Computed properties of Sc2Ti3Ir (R-3m)

This crystal was built from Zr2Ti3Ir (R-3m; itself a constructed crystal) by replacing Zr by Sc.

How was it computed?
Structure relaxed by r2SCAN in our DFT code. Relaxed separately: the hybrid HSE06 (our DFT code) and PBEsol (our DFT code).

Computing times, on virtual CPUs of a shared AMD EPYC server
Method | k-points | One run
r2SCAN (our DFT code) | 8×8×8 | 64 s on 1 CPU
PBEsol (our DFT code) | 8×8×8 | 40 s on 1 CPU
r2SCAN+SOC (VASP) | 8×8×8 | not given
SCAN+rVV10 (VASP) | 8×8×8 | not given
revTPSS (VASP) | 8×8×8 | not given
HSE06 (our DFT code) | 7×7×7 | 64 s on 8 CPUs
HISS (our DFT code) | 7×7×7 | 72 s on 8 CPUs
PBEsol+DMFT (w2dynamics) | 8×8×8 | not given
One run is the wall time to compute the 6-atom cell from scratch, at fixed geometry with those k-points, plus any analysis of its bands, orbitals and charges, which differs between methods. DMFT's k-points and times are for primitive cells, which can have fewer atoms, and one run covers its bands and all the iterations of its loop.

r2SCAN tends to overstate a metal's moments. HSE06 tends to make a metal's bands too wide and its moments too large, so a GGA is often nearer to measurement. The density of states is a broadened average over interpolated bands, and can be 20% or more from the value at the Fermi level itself. The spins were started parallel, and another order may lie lower.

What does the calculation predict?
Formation energy (eV/atom): r2SCAN gives −0.368, HSE06 gives −0.400, PBEsol gives −0.311
Spin moment per atom (μB): r2SCAN gives 0.71, HSE06 gives 0.79, PBEsol gives 0.40
Volume per atom (Å³): r2SCAN gives 18.78, HSE06 gives 18.77, PBEsol gives 18.09
Bulk modulus (GPa): HSE06 gives 118, PBEsol gives 116
Density of states at E_F (states/eV per atom): r2SCAN gives 1.02, HSE06 gives 0.59, PBEsol gives 1.82
Shear modulus (GPa): HSE06 gives 45, PBEsol gives 33

It has no band gap in r2SCAN, and the states at the Fermi level are mainly Ti d and Sc d. It has none in HSE06 or HISS either. LDA in the program GPAW disagrees on the density of states at E_F, giving 2.30 states/eV per atom. Dynamical mean-field theory (PBEsol+DMFT in w2dynamics; U = 3.7 eV and J = 0.57 eV on Ti d) describes the paramagnet at 600 K. Such results depend on U and J. The paramagnet is a Fermi liquid. It has a mass enhancement of 1.2 and no large unscreened d moment.

What is known of its stability?
At 0 K, r2SCAN finds no imaginary vibration at the zone centre, though HSE06 finds it unstable, with imaginary vibration at the zone centre (down to 231i cm⁻¹).

Where are the atoms?
The crystal is trigonal, R-3m (No. 166, hexagonal axes), with a = 5.550 Å, c = 12.671 Å. Its sites are Ti 9d (0, 1/2, 1/2); Sc 6c (0, 0, 0.3753); Ir 3a (0, 0, 0).